Relaxed surfaces of Mn4FeGa (Immm)

Miller indices refer to the conventional cell with roughly a = 3.8 Å, b = 11.5 Å, c = 7.1 Å. A slab's termination, or an adsorbate's site, needn't be the most stable one. Unless it was free, the lattice is the bulk crystal's, which may come from another functional.

A (011) slab (8 Fe, 8 Ga and 32 Mn atoms, net moment 44 μB), relaxed in r2SCAN+rVV10:
48
Lattice="7.0127 0 0 -1.9427 7.1217 0 0 0 26.8593" pbc="T T F"
Mn 1.122 4.128 7.151
Mn 5.597 3.419 7.556
Mn 4.702 7.048 7.554
Ga 2.028 6.392 8.146
Ga 3.045 2.642 8.163
Fe 0.603 2.105 8.716
Fe -0.365 5.612 8.69
Mn 4.064 4.946 9.119
Mn 5.087 1.377 9.185
Mn 2.494 0.675 9.708
Mn 1.537 4.249 9.744
Mn 6.03 3.574 10.244
Mn 5.068 7.106 10.244
Mn 3.556 2.882 10.852
Mn 2.585 6.445 10.855
Mn 0.942 2.168 11.317
Mn -0.027 5.732 11.313
Fe 5.458 1.488 11.888
Fe 4.481 5.05 11.884
Ga 2.951 0.804 12.366
Ga 1.975 4.366 12.369
Mn 0.404 0.11 12.877
Mn -0.567 3.671 12.877
Mn 3.98 3.003 13.427
Mn 3.008 6.555 13.432
Mn 1.515 2.326 13.982
Mn 0.544 5.887 13.982
Ga 5.98 1.632 14.493
Ga 5.014 5.192 14.49
Fe 3.473 0.949 14.972
Fe 2.508 4.508 14.976
Mn 0.977 0.268 15.542
Mn 0.003 3.826 15.546
Mn 4.404 3.113 16.004
Mn 3.433 6.676 16.007
Mn 1.921 2.452 16.616
Mn 0.959 5.984 16.615
Mn 5.452 5.309 17.115
Mn 6.438 1.761 17.151
Mn 3.845 1.059 17.675
Mn 2.925 4.612 17.74
Fe 1.316 0.331 18.143
Fe 0.342 3.946 18.17
Ga 4.961 3.166 18.713
Ga 3.944 6.916 18.696
Mn 2.287 2.51 19.305
Mn 1.392 6.139 19.303
Mn -1.145 5.43 19.709

A (001) slab (6 Fe, 6 Ga and 24 Mn atoms, net moment 34.3 μB), relaxed in r2SCAN+rVV10 with the first 12 atoms held:
36
Lattice="3.691 0 0 0 11.1923 0 0 0 23.8584" pbc="T T F"
Mn 0 0 10.942
Ga 1.845 1.912 10.942
Mn 0 3.806 10.942
Mn 1.845 5.596 10.942
Mn 0 7.386 10.942
Ga 1.845 9.281 10.942
Fe 1.845 0 12.769
Mn 0 1.818 12.826
Mn 0 9.374 12.826
Mn 1.845 3.778 12.86
Fe 0 5.596 12.916
Mn 1.845 7.414 12.86
Mn 0 0 7.038
Mn 1.845 5.596 7.037
Mn 1.845 1.902 7.143
Mn 1.845 9.291 7.143
Ga 0 3.73 7.163
Ga 0 7.462 7.163
Fe 1.845 0 9.023
Mn 0 1.801 9.036
Mn 1.845 3.799 9.028
Fe 0 5.596 8.973
Mn 1.845 7.393 9.028
Mn 0 9.392 9.036
Mn 0 0 14.742
Ga 0 3.688 14.746
Mn 1.845 5.596 14.711
Ga 0 7.504 14.746
Mn 1.845 1.826 14.776
Mn 1.845 9.366 14.776
Fe 0 5.596 16.457
Fe 1.845 0 16.564
Mn 0 1.795 16.811
Mn 1.845 3.859 16.784
Mn 1.845 7.334 16.784
Mn 0 9.398 16.811

A (011) slab (4 Fe, 4 Ga and 16 Mn atoms, net moment 22 μB), relaxed in r2SCAN+rVV10 with the first 9 atoms held:
24
Lattice="3.691 0 0 1.8455 6.7655 0 0 0 26.3226" pbc="T T F"
Fe 3.691 5.656 11.381
Ga 3.691 3.048 11.819
Mn 3.691 0.426 12.356
Mn 1.845 4.629 12.893
Mn 1.845 2.067 13.43
Ga 3.691 6.21 13.967
Fe 3.691 3.602 14.404
Mn 3.691 1.012 15.032
Mn 1.845 5.074 15.473
Mn 1.845 6.256 7.067
Ga 1.845 3.597 7.624
Fe 1.845 1.102 8.203
Mn 3.691 5.224 8.652
Mn 3.691 2.58 9.12
Mn 1.845 6.755 9.733
Mn 1.845 4.17 10.316
Mn 1.845 1.471 10.79
Mn 1.845 2.506 16.059
Mn 3.691 6.668 16.582
Mn 3.691 4.012 17.142
Fe 3.691 1.384 17.687
Ga 1.845 5.58 18.133
Mn 1.845 2.96 18.753
Mn 1.845 0.356 19.186

A (001) slab (6 Fe, 6 Ga and 24 Mn atoms, net moment 37.1 μB), relaxed in r2SCAN+rVV10:
36
Lattice="3.691 0 0 0 11.1923 0 0 0 25.833" pbc="T T F"
Mn 0 1.917 7.126
Mn 0 9.275 7.126
Fe 1.845 0 7.196
Mn 1.845 1.907 9.047
Mn 1.845 5.596 8.967
Mn 1.845 9.286 9.047
Mn 0 0 9.05
Ga 0 3.743 9.135
Ga 0 7.45 9.135
Fe 0 5.596 10.948
Fe 1.845 0 11.03
Mn 0 1.806 11.021
Mn 1.845 3.798 10.991
Mn 1.845 7.394 10.991
Mn 0 9.386 11.021
Mn 0 0 12.916
Ga 1.845 1.898 12.916
Mn 0 3.798 12.916
Mn 1.845 5.596 12.916
Mn 0 7.394 12.916
Ga 1.845 9.295 12.916
Fe 1.845 0 14.803
Mn 0 1.806 14.812
Mn 1.845 3.798 14.842
Mn 1.845 7.394 14.842
Mn 0 9.386 14.812
Fe 0 5.596 14.885
Ga 0 3.743 16.698
Ga 0 7.45 16.698
Mn 0 0 16.783
Mn 1.845 1.907 16.786
Mn 1.845 9.286 16.786
Mn 1.845 5.596 16.866
Fe 1.845 0 18.637
Mn 0 1.917 18.707
Mn 0 9.275 18.707

A (013) slab (10 Fe, 10 Ga and 40 Mn atoms, net moment 57.4 μB), relaxed in r2SCAN+rVV10 with the first 23 atoms held:
60
Lattice="3.691 0 0 1.8455 17.2136 0 0 0 26.8356" pbc="T T F"
Mn 3.691 2.197 11.01
Mn 3.691 11.756 11.243
Mn 1.845 4.101 11.477
Ga 1.845 13.62 11.666
Fe 3.691 5.862 11.933
Mn 3.691 15.468 12.084
Mn 1.845 7.647 12.28
Mn 0 0 12.479
Mn 3.691 9.567 12.679
Mn 1.845 1.746 12.875
Fe 1.845 11.352 13.026
Ga 3.691 3.594 13.293
Mn 3.691 13.113 13.482
Mn 1.845 5.458 13.715
Mn 1.845 15.017 13.949
Ga 3.691 7.322 14.138
Fe 3.691 16.777 14.405
Mn 1.845 9.17 14.556
Mn 3.691 1.349 14.752
Mn 3.691 10.916 14.951
Mn 1.845 3.269 15.151
Mn 1.845 12.662 15.347
Fe 3.691 5.054 15.498
Mn 1.846 10.739 7.149
Mn 3.691 12.604 7.451
Mn 1.846 4.861 7.649
Mn 1.846 14.432 7.937
Fe 3.69 6.706 8.143
Ga 3.691 16.215 8.365
Mn 1.845 8.489 8.502
Mn 3.691 0.847 8.655
Mn 3.691 10.441 9.023
Ga 1.846 2.643 9.221
Fe 1.846 12.198 9.38
Mn 3.692 4.455 9.527
Mn 3.691 13.946 9.779
Mn 1.849 6.268 9.987
Mn 1.846 15.888 10.207
Mn 3.691 8.067 10.396
Fe 1.846 0.435 10.556
Ga 1.846 9.908 10.836
Ga 3.69 14.479 15.776
Mn 1.845 6.81 15.933
Mn 1.844 16.371 16.146
Mn 3.692 8.717 16.408
Ga 1.845 1.019 16.603
Fe 1.847 10.477 16.858
Mn 3.692 2.839 17.063
Mn 3.691 12.248 17.309
Mn 1.87 4.658 17.446
Mn 1.844 14.224 17.799
Fe 3.689 16 17.824
Mn 3.699 6.48 17.887
Ga 1.848 8.29 18.198
Mn 3.687 0.363 18.578
Mn 3.692 10.053 18.805
Mn 1.831 2.413 18.97
Ga 1.845 11.859 19.108
Fe 3.672 4.253 19.279
Mn 1.848 6.103 19.776

A (012) slab (12 Fe, 12 Ga and 48 Mn atoms, net moment 70 μB), relaxed in r2SCAN+rVV10 with the first 28 atoms held:
72
Lattice="3.691 0 0 0 23.6409 0 0 0 26.2814" pbc="T T F"
Fe 1.845 0.635 11.271
Mn 1.845 6.522 11.341
Mn 1.845 18.342 11.341
Fe 1.845 12.408 11.41
Mn 0 2.338 11.909
Mn 0 8.217 11.916
Mn 0 14.148 11.942
Ga 0 20.152 11.956
Ga 1.845 10.01 12.526
Mn 1.845 16.015 12.54
Mn 1.845 4.183 12.572
Mn 1.845 21.946 12.565
Mn 0 0 13.141
Mn 0 11.82 13.141
Fe 0 17.754 13.071
Fe 0 5.887 13.21
Mn 1.845 1.695 13.716
Mn 1.845 7.626 13.742
Mn 1.845 19.457 13.709
Ga 1.845 13.631 13.756
Ga 0 3.489 14.326
Mn 0 9.493 14.34
Mn 0 15.424 14.365
Mn 0 21.303 14.372
Mn 1.845 5.299 14.941
Fe 1.845 11.233 14.871
Mn 1.845 17.119 14.941
Fe 1.845 23.006 15.01
Mn 0 11.875 7.051
Mn 0 17.769 7.158
Mn 1.845 7.738 7.747
Fe 1.845 13.654 7.733
Mn 1.845 19.597 7.651
Mn 0 15.39 8.271
Mn 0 21.361 8.333
Ga 0 9.506 8.358
Mn 1.845 5.342 8.865
Mn 1.845 11.27 8.874
Ga 1.845 23.091 8.938
Mn 1.845 17.28 8.989
Mn 0 1.251 9.417
Fe 0 7.148 9.459
Mn 0 13.026 9.517
Fe 0 18.988 9.528
Mn 1.845 8.879 10.135
Mn 1.845 14.771 10.11
Mn 1.845 20.683 10.112
Ga 1.845 2.976 10.171
Mn 0 4.762 10.689
Ga 0 16.553 10.736
Mn 0 22.572 10.741
Mn 0 10.726 10.793
Mn 0 12.962 15.5
Mn 0 1.087 15.636
Ga 0 7.112 15.555
Mn 0 18.87 15.621
Ga 1.845 20.653 16.129
Mn 1.845 8.875 16.198
Mn 1.845 14.811 16.236
Mn 1.845 2.993 16.325
Fe 0 4.762 16.558
Fe 0 16.464 16.706
Mn 0 10.647 16.756
Mn 0 22.368 16.898
Ga 1.845 0.497 17.384
Mn 1.845 12.454 17.366
Mn 1.845 6.272 17.459
Mn 1.845 18.201 17.459
Ga 0 14.293 17.972
Mn 0 8.284 18.059
Fe 1.845 10.099 18.527
Mn 0 11.937 19.16
